Relaxed structures: R-3m As(0001) on C2/m CuAl(001)

10 cells of As(0001) on 5 of CuAl(001), with [10-10] along [110]; the film is strained by +2.2% and −3.4% in the plane and +1.7% along its normal. The learned potential PET-MAD placed the film on the substrate, for up to three pairs of terminations. DFT then relaxed up to 6 Å on each side of the interface, with the rest of the substrate held and the rest of the film rigid, and the same atoms of each slab alone.

The interface (Al75As80Cu75), relaxed in r2SCAN+rVV10:
230
Lattice="-2.0311 5.966 0 -18.2798 -5.966 0 0 0 43.2" pbc="T T F"
Cu -18.287 -5.676 6.591
Al -16.255 -4.28 6.585
Cu -16.256 0.29 6.591
Cu -12.194 0.29 6.591
Cu -8.132 0.29 6.591
Cu -4.069 0.29 6.591
Al -14.224 1.685 6.585
Al -10.162 1.686 6.585
Al -6.1 1.686 6.585
Al -2.038 1.686 6.585
Al -18.285 -1.084 6.731
Al -14.223 -1.084 6.731
Al -10.161 -1.084 6.731
Al -6.099 -1.084 6.731
Al -4.068 4.882 6.731
Cu -18.284 -3.472 7.736
Cu -14.222 -3.472 7.736
Cu -12.191 2.494 7.736
Cu -8.129 2.494 7.736
Cu -4.067 2.494 7.736
Cu -16.254 -1.928 7.782
Cu -12.191 -1.928 7.782
Cu -8.129 -1.928 7.782
Cu -6.098 4.038 7.782
Cu -2.036 4.038 7.782
Al -18.28 -5.78 9.078
Al -16.249 0.186 9.078
Al -12.187 0.186 9.078
Al -8.125 0.186 9.078
Al -4.062 0.186 9.078
Al -16.25 -3.759 9.323
Al -12.188 -3.759 9.323
Al -10.157 2.207 9.323
Al -6.095 2.207 9.323
Al -2.032 2.207 9.323
Al -18.284 -1.786 9.568
Al -14.221 -1.786 9.568
Al -10.159 -1.786 9.568
Al -6.097 -1.786 9.568
Al -4.066 4.18 9.568
Cu -18.281 -4.033 10.817
Cu -14.219 -4.033 10.817
Cu -18.281 0.324 10.784
Cu -14.219 0.324 10.784
Cu -10.157 0.324 10.784
Cu -6.095 0.324 10.784
Cu -2.033 0.324 10.784
Cu -12.188 1.933 10.817
Cu -8.126 1.933 10.817
Cu -4.064 1.933 10.817
Al -16.249 -3.282 12.124
Al -12.187 -3.282 12.124
Cu -18.28 -1.838 12.098
Cu -14.218 -1.838 12.098
Cu -10.155 -1.838 12.098
Cu -6.093 -1.838 12.098
Al -16.249 -0.394 12.072
Al -12.187 -0.394 12.072
Al -8.124 -0.395 12.072
Al -4.062 -0.394 12.072
Al -10.155 2.684 12.124
Al -6.093 2.684 12.124
Al -2.031 2.684 12.124
Cu -4.062 4.128 12.098
Al -2.031 5.571 12.072
Cu -18.28 -3.979 13.444
Cu -14.218 -3.979 13.444
Cu -18.28 0.349 13.376
Cu -14.218 0.349 13.376
Cu -10.155 0.349 13.376
Cu -6.093 0.349 13.376
Cu -2.031 0.349 13.376
Cu -12.187 1.987 13.444
Cu -8.124 1.987 13.444
Cu -4.062 1.987 13.444
Al -18.28 -1.897 14.688
Al -14.218 -1.897 14.688
Al -10.155 -1.897 14.688
Al -6.093 -1.897 14.688
Al -4.062 4.069 14.688
Al -18.28 -5.853 14.903
Al -16.249 0.113 14.903
Al -12.187 0.113 14.903
Al -8.124 0.113 14.903
Al -4.062 0.113 14.903
Al -16.249 -3.843 15.119
Al -12.187 -3.844 15.119
Al -10.155 2.123 15.119
Al -6.093 2.123 15.119
Al -2.031 2.123 15.119
Cu -16.249 -1.762 16.363
Cu -12.187 -1.762 16.363
Cu -8.124 -1.762 16.363
Cu -18.28 -0.124 16.43
Cu -14.218 -0.124 16.43
Cu -10.155 -0.124 16.43
Cu -6.093 -0.124 16.43
Cu -2.031 -0.124 16.43
Cu -6.093 4.204 16.363
Cu -2.031 4.204 16.363
Al -18.277 -5.358 17.746
Cu -16.238 -3.902 17.714
Cu -12.188 -3.902 17.735
Al -18.278 -2.471 17.679
Al -14.216 -2.447 17.729
Al -10.161 -2.438 17.737
Al -4.066 0.619 17.729
Cu -10.169 2.077 17.741
Cu -6.101 2.065 17.707
Cu -2.029 2.05 17.692
Al -8.132 3.514 17.717
Al -4.066 3.498 17.681
Al -16.243 0.615 17.764
Al -12.193 0.614 17.756
Al -8.139 0.62 17.755
Cu -16.262 -1.733 18.978
Cu -12.191 -1.737 19.012
Cu -8.13 -1.712 19.009
Cu -18.286 -0.11 18.988
Cu -14.215 -0.112 19.032
Cu -10.175 -0.076 19.029
Cu -6.087 -0.086 19.002
Cu -2.036 -0.128 18.964
Cu -6.092 4.23 18.991
Cu -2.035 4.185 18.972
Al -16.259 -4.024 20.332
Al -2.036 1.898 20.304
Al -6.111 1.97 20.319
Al -14.265 1.943 20.359
Al -10.155 1.965 20.39
Al -18.281 -1.913 20.537
Al -6.091 -1.831 20.599
Al -4.048 4.078 20.559
Al -18.276 -5.951 20.654
Al -14.262 -1.816 20.676
Al -10.162 -1.786 20.672
Al -16.281 0.033 20.75
Al -8.136 0.071 20.741
Al -4.059 0.095 20.672
Al -12.206 0.056 20.77
Cu -1.997 3.788 21.814
Cu -18.304 -3.901 21.878
Cu -14.266 -3.818 21.891
Cu -8.09 -2.146 21.947
Cu -12.212 2.177 21.943
Cu -8.11 2.166 21.889
Cu -6.064 3.841 21.87
Cu -16.345 -2.203 21.957
Cu -12.23 -2.198 21.98
Cu -4.07 2.148 21.991
As -3.808 -0.886 23.857
As -18.277 -5.158 23.966
As -13.867 -0.564 24.028
As -10.355 0.613 24.033
As -7.106 1.731 23.956
As -2.542 3.218 23.972
As -11.094 -3.038 24.118
As -17.302 -1.752 24.117
As -14.581 -4.094 24.171
As -7.558 -1.791 24.222
As -4.56 1.484 24.277
As -3.597 5.128 25.132
As -11.788 -0.951 25.348
As -18.173 0.293 25.27
As -18.826 -3.223 25.424
As -7.386 3.745 25.378
As -15.24 -2.08 25.477
As -8.341 0.211 25.462
As -14.529 1.387 25.477
As -10.977 2.551 25.486
As -16.968 -3.652 27.748
As -6.007 -0.067 27.744
As -2.344 1.123 27.743
As -8.853 2.308 27.735
As -5.188 3.492 27.746
As -13.31 -2.469 27.767
As -19.83 -1.271 27.753
As -9.668 -1.275 27.768
As -16.163 -0.078 27.768
As -12.496 1.102 27.767
As -18.473 -5.218 29.041
As -14.817 -4.025 29.041
As -11.161 -2.832 29.041
As -17.661 -1.639 29.041
As -7.505 -1.639 29.041
As -14.005 -0.445 29.041
As -3.849 -0.445 29.041
As -10.349 0.748 29.041
As -6.693 1.941 29.041
As -3.037 3.134 29.041
As -19.145 -3.245 31.387
As -15.489 -2.052 31.387
As -11.833 -0.859 31.387
As -18.332 0.334 31.387
As -8.177 0.334 31.387
As -14.676 1.528 31.387
As -4.521 1.528 31.387
As -11.02 2.721 31.387
As -7.364 3.914 31.387
As -3.708 5.107 31.387
As -16.99 -3.616 32.678
As -13.334 -2.423 32.678
As -19.833 -1.23 32.678
As -9.678 -1.23 32.678
As -16.177 -0.037 32.678
As -6.022 -0.037 32.678
As -12.521 1.156 32.678
As -2.366 1.156 32.678
As -8.865 2.35 32.678
As -5.21 3.543 32.678
As -18.548 -5.069 35.284
As -14.892 -3.876 35.284
As -11.236 -2.683 35.284
As -17.736 -1.49 35.284
As -7.58 -1.49 35.284
As -14.08 -0.296 35.284
As -3.924 -0.296 35.284
As -10.424 0.897 35.284
As -6.768 2.09 35.284
As -3.112 3.283 35.284
As -19.238 -3.053 36.591
As -15.582 -1.86 36.591
As -11.926 -0.667 36.591
As -18.426 0.526 36.591
As -8.27 0.526 36.591
As -14.77 1.72 36.591
As -4.614 1.72 36.591
As -11.114 2.913 36.591
As -7.458 4.106 36.591
As -3.802 5.299 36.591

The strained slab of R-3m As(0001) alone (As80), relaxed in r2SCAN+rVV10:
80
Lattice="-2.0311 5.966 0 -18.2798 -5.966 0 0 0 25.92" pbc="T T F"
As -18.4 -5.379 6.692
As -14.741 -4.186 6.688
As -11.086 -2.99 6.686
As -17.585 -1.799 6.691
As -7.433 -1.797 6.686
As -13.929 -0.605 6.686
As -3.778 -0.608 6.688
As -10.275 0.59 6.686
As -6.621 1.781 6.686
As -2.966 2.972 6.691
As -19.087 -3.366 7.997
As -15.427 -2.174 7.995
As -11.773 -0.979 7.993
As -18.273 0.213 7.997
As -8.12 0.213 7.994
As -14.615 1.407 7.994
As -4.466 1.403 7.995
As -10.962 2.6 7.994
As -7.309 3.791 7.994
As -3.653 4.984 7.996
As -16.995 -3.656 10.493
As -13.339 -2.463 10.492
As -19.838 -1.27 10.493
As -9.683 -1.27 10.492
As -16.183 -0.076 10.492
As -6.027 -0.077 10.492
As -12.526 1.117 10.492
As -2.37 1.117 10.493
As -8.87 2.31 10.492
As -5.214 3.503 10.492
As -18.5 -5.214 11.776
As -14.844 -4.021 11.776
As -11.188 -2.828 11.776
As -17.687 -1.634 11.776
As -7.532 -1.634 11.776
As -14.031 -0.441 11.776
As -3.876 -0.441 11.776
As -10.375 0.752 11.776
As -6.719 1.945 11.776
As -3.063 3.138 11.776
As -19.171 -3.241 14.122
As -15.515 -2.048 14.122
As -11.859 -0.855 14.122
As -18.358 0.339 14.122
As -8.203 0.339 14.122
As -14.703 1.532 14.122
As -4.547 1.532 14.122
As -11.047 2.725 14.122
As -7.391 3.918 14.122
As -3.735 5.111 14.122
As -17.016 -3.612 15.413
As -13.36 -2.419 15.413
As -19.86 -1.226 15.413
As -9.704 -1.226 15.413
As -16.204 -0.033 15.413
As -6.048 -0.033 15.413
As -12.548 1.161 15.413
As -2.392 1.161 15.413
As -8.892 2.354 15.413
As -5.236 3.547 15.413
As -18.574 -5.065 18.019
As -14.918 -3.872 18.019
As -11.262 -2.679 18.019
As -17.762 -1.485 18.019
As -7.606 -1.485 18.019
As -14.106 -0.292 18.019
As -3.95 -0.292 18.019
As -10.45 0.901 18.019
As -6.794 2.094 18.019
As -3.138 3.287 18.019
As -19.264 -3.049 19.326
As -15.608 -1.856 19.326
As -11.952 -0.663 19.326
As -18.452 0.531 19.326
As -8.296 0.531 19.326
As -14.796 1.724 19.326
As -4.641 1.724 19.326
As -11.14 2.917 19.326
As -7.484 4.11 19.326
As -3.828 5.303 19.326

The interface (Al75As80Cu75), relaxed in r2SCAN+rVV10:
230
Lattice="-2.0311 5.966 0 -18.2798 -5.966 0 0 0 43.2" pbc="T T F"
Al -18.282 -5.921 6.726
Al -16.254 -3.676 6.735
Al -12.192 -3.676 6.735
Al -16.251 0.045 6.726
Al -12.189 0.045 6.726
Al -8.127 0.045 6.726
Al -4.065 0.045 6.726
Al -10.161 2.29 6.735
Al -6.099 2.29 6.735
Al -2.037 2.29 6.735
Al -18.286 -1.829 7.091
Al -14.224 -1.829 7.091
Al -10.162 -1.829 7.091
Al -6.1 -1.829 7.091
Al -4.069 4.137 7.091
Cu -18.283 -4.003 8.327
Cu -14.221 -4.003 8.327
Cu -18.281 0.354 8.29
Cu -14.219 0.354 8.29
Cu -10.157 0.354 8.29
Cu -6.095 0.354 8.29
Cu -2.033 0.354 8.29
Cu -12.189 1.963 8.327
Cu -8.127 1.963 8.327
Cu -4.065 1.963 8.327
Al -16.251 -3.258 9.636
Al -12.189 -3.258 9.636
Al -16.25 -0.382 9.601
Al -12.188 -0.382 9.601
Al -8.126 -0.382 9.601
Al -4.064 -0.382 9.601
Al -10.158 2.708 9.636
Al -6.096 2.708 9.636
Al -2.033 2.708 9.636
Al -2.033 5.584 9.601
Cu -18.284 -1.816 9.667
Cu -14.222 -1.816 9.667
Cu -10.16 -1.816 9.667
Cu -6.098 -1.816 9.667
Cu -4.066 4.15 9.667
Cu -18.282 0.366 10.926
Cu -14.219 0.366 10.926
Cu -10.157 0.366 10.926
Cu -6.095 0.366 10.926
Cu -2.033 0.366 10.926
Cu -18.282 -3.987 10.95
Cu -14.22 -3.987 10.95
Cu -12.189 1.979 10.95
Cu -8.126 1.979 10.95
Cu -4.064 1.979 10.95
Al -18.28 -1.897 12.197
Al -14.218 -1.897 12.197
Al -10.155 -1.897 12.197
Al -6.093 -1.897 12.197
Al -4.062 4.069 12.197
Al -18.28 -5.853 12.413
Al -16.249 0.113 12.413
Al -12.187 0.113 12.413
Al -8.124 0.113 12.413
Al -4.062 0.113 12.413
Al -16.249 -3.843 12.628
Al -12.187 -3.844 12.628
Al -10.155 2.123 12.628
Al -6.093 2.123 12.628
Al -2.031 2.123 12.628
Cu -16.249 -1.762 13.872
Cu -12.187 -1.762 13.872
Cu -8.124 -1.762 13.872
Cu -18.28 -0.124 13.94
Cu -14.218 -0.124 13.94
Cu -10.155 -0.124 13.94
Cu -6.093 -0.124 13.94
Cu -2.031 -0.124 13.94
Cu -6.093 4.204 13.872
Cu -2.031 4.204 13.872
Al -18.28 -5.346 15.243
Cu -16.249 -3.902 15.218
Cu -12.187 -3.902 15.218
Al -18.28 -2.458 15.192
Al -14.218 -2.458 15.192
Al -10.155 -2.458 15.192
Al -16.249 0.62 15.243
Al -12.187 0.62 15.243
Al -8.124 0.62 15.243
Al -4.062 0.62 15.243
Cu -10.155 2.064 15.218
Cu -6.093 2.064 15.218
Cu -2.031 2.064 15.218
Al -8.124 3.508 15.192
Al -4.062 3.508 15.192
Cu -16.249 -1.714 16.496
Cu -12.187 -1.714 16.496
Cu -8.124 -1.714 16.496
Cu -6.093 4.252 16.496
Cu -2.031 4.252 16.496
Cu -18.28 -0.077 16.563
Cu -14.218 -0.077 16.563
Cu -10.155 -0.077 16.563
Cu -6.093 -0.077 16.563
Cu -2.031 -0.077 16.563
Al -16.252 -3.962 17.8
Al -14.208 1.985 17.787
Al -10.136 1.989 17.813
Al -6.084 2.003 17.834
Al -2.035 1.999 17.836
Al -18.281 -1.936 18.045
Al -14.216 -1.944 18.026
Al -10.148 -1.945 18.034
Al -6.083 -1.938 18.048
Al -4.062 4.04 18.06
Al -18.287 -5.91 18.232
Al -12.184 0.045 18.227
Al -16.245 0.058 18.237
Al -8.115 0.051 18.223
Al -4.054 0.055 18.25
Cu -18.294 -3.83 19.48
Cu -14.199 -3.825 19.499
Cu -16.242 -2.195 19.525
Cu -12.176 -2.216 19.466
Cu -8.126 -2.204 19.508
Cu -12.173 2.113 19.492
Cu -8.107 2.122 19.476
Cu -4.064 2.144 19.502
Cu -6.086 3.787 19.576
Cu -2.029 3.781 19.554
Al -16.235 -4.551 20.779
Al -14.197 -1.468 20.836
Cu -12.176 -0.082 20.78
Cu -8.123 -0.05 20.78
Cu -20.292 -0.003 20.783
Cu -16.243 -0.017 20.799
Cu -4.065 0.005 20.831
Al -14.208 1.339 20.764
Al -10.142 1.375 20.815
Al -10.155 -1.475 20.873
Al -18.255 -1.421 20.872
Al -6.111 -1.443 20.903
Al -6.1 1.408 20.859
Al -2.027 1.426 20.928
Al -4.052 4.597 20.918
Cu -12.17 -2.391 21.935
Cu -18.246 -3.718 21.997
Cu -8.159 -2.339 22.006
Cu -12.171 2.111 22.037
Cu -8.134 2.22 21.964
Cu -4.072 2.331 21.974
Cu -14.245 -3.751 22.099
Cu -16.198 -2.214 22.078
Cu -6.139 3.725 22.114
Cu -1.974 3.727 22.065
As -16.414 -4.239 23.639
As -15.57 -0.759 23.974
As -11.842 0.52 23.988
As -12.57 -3.054 24.133
As -5.255 -0.89 24.101
As -8.833 -1.988 24.216
As -1.671 0.398 24.174
As -8.108 1.616 24.201
As -4.499 2.699 24.233
As -19.329 -1.983 24.252
As -14.208 -4.625 25.138
As -17.034 -2.377 25.258
As -13.437 -1.035 25.308
As -9.694 0.062 25.346
As -5.196 4.766 25.443
As -19.956 0.053 25.53
As -5.978 1.135 25.472
As -12.406 2.45 25.462
As -8.739 3.605 25.546
As -2.344 2.333 25.582
As -18.56 -3.89 27.724
As -14.886 -2.69 27.732
As -11.242 -1.49 27.737
As -17.731 -0.31 27.744
As -7.593 -0.299 27.74
As -14.098 0.896 27.718
As -10.429 2.084 27.728
As -6.748 3.263 27.749
As -3.066 4.515 27.68
As -3.929 0.888 27.758
As -16.396 -4.248 29.019
As -12.74 -3.055 29.019
As -19.239 -1.862 29.019
As -9.084 -1.862 29.019
As -15.583 -0.668 29.019
As -5.428 -0.668 29.019
As -11.927 0.525 29.019
As -1.772 0.525 29.019
As -8.271 1.718 29.019
As -4.615 2.911 29.019
As -17.067 -2.275 31.364
As -13.411 -1.082 31.364
As -19.911 0.112 31.364
As -9.755 0.112 31.364
As -16.255 1.305 31.364
As -6.099 1.305 31.364
As -12.599 2.498 31.364
As -2.443 2.498 31.364
As -8.943 3.691 31.364
As -5.287 4.884 31.364
As -18.568 -3.839 32.656
As -14.912 -2.646 32.656
As -11.256 -1.453 32.656
As -17.756 -0.26 32.656
As -7.6 -0.26 32.656
As -14.1 0.934 32.656
As -3.944 0.934 32.656
As -10.444 2.127 32.656
As -6.788 3.32 32.656
As -3.132 4.513 32.656
As -16.471 -4.099 35.262
As -12.815 -2.906 35.262
As -19.314 -1.713 35.262
As -9.159 -1.713 35.262
As -15.658 -0.519 35.262
As -5.503 -0.519 35.262
As -12.002 0.674 35.262
As -1.847 0.674 35.262
As -8.346 1.867 35.262
As -4.69 3.06 35.262
As -17.973 -5.662 36.568
As -14.317 -4.469 36.568
As -10.661 -3.276 36.568
As -17.16 -2.083 36.568
As -7.005 -2.083 36.568
As -13.505 -0.89 36.568
As -3.349 -0.89 36.568
As -9.849 0.304 36.568
As -6.193 1.497 36.568
As -2.537 2.69 36.568

The interface (Al75As80Cu75), relaxed in r2SCAN+rVV10:
230
Lattice="-2.0311 5.966 0 -18.2798 -5.966 0 0 0 44.8" pbc="T T F"
Cu -18.281 -3.545 7.261
Cu -14.218 -3.545 7.261
Cu -16.253 -1.934 7.308
Cu -12.191 -1.935 7.308
Cu -8.128 -1.934 7.308
Cu -12.187 2.421 7.261
Cu -8.125 2.421 7.261
Cu -4.063 2.421 7.261
Cu -6.097 4.031 7.308
Cu -2.035 4.031 7.308
Al -18.283 -5.785 8.387
Al -16.252 0.181 8.387
Al -12.19 0.181 8.387
Al -8.127 0.181 8.387
Al -4.065 0.181 8.387
Al -16.25 -3.955 8.459
Al -12.188 -3.955 8.459
Al -10.157 2.011 8.459
Al -6.095 2.011 8.459
Al -2.033 2.011 8.459
Al -18.286 -1.706 8.797
Al -14.224 -1.706 8.797
Al -10.162 -1.706 8.797
Al -6.099 -1.706 8.797
Al -4.068 4.26 8.797
Cu -18.282 -4.007 10.124
Cu -14.22 -4.007 10.124
Cu -18.281 0.346 10.127
Cu -14.219 0.346 10.127
Cu -10.157 0.346 10.127
Cu -6.095 0.346 10.127
Cu -2.033 0.346 10.127
Cu -12.189 1.959 10.124
Cu -8.127 1.959 10.124
Cu -4.065 1.959 10.124
Al -16.249 -0.408 11.347
Al -12.187 -0.408 11.347
Al -8.125 -0.408 11.347
Al -4.063 -0.408 11.347
Al -2.031 5.558 11.347
Al -16.25 -3.262 11.4
Al -12.187 -3.262 11.4
Cu -18.283 -1.835 11.389
Cu -14.221 -1.835 11.389
Cu -10.158 -1.835 11.389
Cu -6.096 -1.835 11.389
Al -10.156 2.704 11.4
Al -6.094 2.704 11.4
Al -2.032 2.704 11.4
Cu -4.065 4.131 11.389
Cu -18.28 -3.979 12.722
Cu -14.218 -3.979 12.722
Cu -18.28 0.349 12.654
Cu -14.218 0.349 12.654
Cu -10.155 0.349 12.654
Cu -6.093 0.349 12.654
Cu -2.031 0.349 12.654
Cu -12.187 1.987 12.722
Cu -8.124 1.987 12.722
Cu -4.062 1.987 12.722
Al -18.28 -1.897 13.966
Al -14.218 -1.897 13.966
Al -10.155 -1.897 13.966
Al -6.093 -1.897 13.966
Al -4.062 4.069 13.966
Al -18.28 -5.853 14.181
Al -16.249 0.113 14.181
Al -12.187 0.113 14.181
Al -8.124 0.113 14.181
Al -4.062 0.113 14.181
Al -16.249 -3.843 14.397
Al -12.187 -3.844 14.397
Al -10.155 2.123 14.397
Al -6.093 2.123 14.397
Al -2.031 2.123 14.397
Cu -16.249 -1.762 15.641
Cu -12.187 -1.762 15.641
Cu -8.124 -1.762 15.641
Cu -6.093 4.204 15.641
Cu -2.031 4.204 15.641
Cu -18.28 -0.124 15.708
Cu -14.218 -0.124 15.708
Cu -10.155 -0.124 15.708
Cu -6.093 -0.124 15.708
Cu -2.031 -0.124 15.708
Al -18.28 -5.346 17.012
Cu -16.249 -3.902 16.986
Cu -12.187 -3.902 16.986
Al -18.28 -2.458 16.961
Al -14.218 -2.458 16.961
Al -10.155 -2.458 16.961
Al -16.249 0.62 17.012
Al -12.187 0.62 17.012
Al -8.124 0.62 17.012
Al -4.062 0.62 17.012
Cu -10.155 2.064 16.986
Cu -6.093 2.064 16.986
Cu -2.031 2.064 16.986
Al -8.124 3.508 16.961
Al -4.062 3.508 16.961
Cu -8.132 -1.715 18.249
Cu -16.241 -1.712 18.285
Cu -12.188 -1.719 18.312
Cu -18.268 -0.098 18.322
Cu -10.166 -0.086 18.328
Cu -6.094 -0.088 18.316
Cu -2.037 -0.106 18.297
Cu -6.095 4.248 18.271
Cu -2.028 4.242 18.257
Cu -14.212 -0.087 18.358
Al -2.039 1.988 19.502
Al -16.23 -3.975 19.552
Al -12.193 -3.971 19.602
Al -10.165 2.011 19.565
Al -6.096 1.998 19.56
Al -18.277 -1.982 19.782
Al -14.211 -1.99 19.811
Al -10.137 -1.966 19.806
Al -6.11 -1.965 19.772
Al -4.062 4.013 19.788
Al -18.261 -5.904 19.932
Al -8.136 0.073 19.954
Al -4.067 0.054 19.991
Al -16.238 0.023 20.069
Al -12.191 0.059 20.08
Cu -4.082 2.137 21.24
Cu -2.04 3.695 21.248
Cu -14.265 -3.859 21.299
Cu -18.272 -3.842 21.251
Cu -12.185 2.163 21.344
Cu -8.116 2.17 21.276
Cu -6.091 3.748 21.309
Cu -16.257 -2.26 21.352
Cu -12.166 -2.189 21.365
Cu -8.115 -2.224 21.361
Al -2.024 1.324 22.339
Cu -8.1 -0.01 22.402
Cu -2.078 5.866 22.361
Al -16.317 -4.639 22.53
Cu -4.053 -0.048 22.468
Al -10.105 1.42 22.517
Al -6.094 1.447 22.543
Al -18.327 -1.593 22.611
Al -14.219 -1.479 22.595
Al -10.127 -1.459 22.608
Al -6.084 -1.419 22.56
Cu -16.285 -0.097 22.647
Al -14.271 1.452 22.554
Cu -12.189 0.042 22.668
Al -4.025 4.315 22.656
As -13.447 -3.013 24.466
As -2.976 0.311 24.647
As -19.418 -1.978 24.846
As -5.867 2.41 24.905
As -16.91 -4.429 25.058
As -9.948 -2.198 25.106
As -6.388 -1.093 25.128
As -16.127 -0.693 25.06
As -12.668 0.284 25.113
As -9.261 1.405 25.083
As -3.971 4.05 25.167
As -15.368 -2.822 26.122
As -0.787 1.912 26.111
As -12.112 -1.84 26.229
As -4.916 0.566 26.244
As -18.227 -0.453 26.328
As -8.538 -0.619 26.358
As -14.706 0.748 26.444
As -7.77 2.868 26.416
As -11.28 1.791 26.477
As -17.794 -2.679 28.657
As -14.138 -1.417 28.682
As -10.473 -0.253 28.721
As -16.923 0.939 28.729
As -6.797 0.934 28.712
As -13.313 2.121 28.737
As -3.141 2.138 28.702
As -9.659 3.325 28.725
As -5.987 4.507 28.704
As -2.328 5.706 28.703
As -17.078 -4.664 29.997
As -13.422 -3.471 29.997
As -9.767 -2.278 29.997
As -16.266 -1.085 29.997
As -6.111 -1.085 29.997
As -12.61 0.108 29.997
As -2.454 0.108 29.997
As -8.954 1.302 29.997
As -5.298 2.495 29.997
As -1.642 3.688 29.997
As -15.595 -3.058 32.343
As -11.938 -1.865 32.343
As -18.438 -0.671 32.343
As -8.283 -0.671 32.343
As -14.782 0.522 32.343
As -4.627 0.522 32.343
As -11.126 1.715 32.343
As -0.971 1.715 32.343
As -7.47 2.908 32.343
As -3.814 4.101 32.343
As -17.749 -2.687 33.634
As -14.093 -1.493 33.634
As -10.438 -0.3 33.634
As -16.937 0.893 33.634
As -6.781 0.893 33.634
As -13.281 2.086 33.634
As -3.126 2.086 33.634
As -9.625 3.279 33.634
As -5.969 4.472 33.634
As -2.313 5.666 33.634
As -17.004 -4.814 36.24
As -13.348 -3.62 36.24
As -9.692 -2.427 36.24
As -16.191 -1.234 36.24
As -6.036 -1.234 36.24
As -12.535 -0.041 36.24
As -2.38 -0.041 36.24
As -8.879 1.153 36.24
As -5.223 2.346 36.24
As -1.567 3.539 36.24
As -15.501 -3.25 37.547
As -11.845 -2.057 37.547
As -18.345 -0.863 37.547
As -8.189 -0.863 37.547
As -14.689 0.33 37.547
As -4.533 0.33 37.547
As -11.033 1.523 37.547
As -0.877 1.523 37.547
As -7.377 2.716 37.547
As -3.721 3.909 37.547
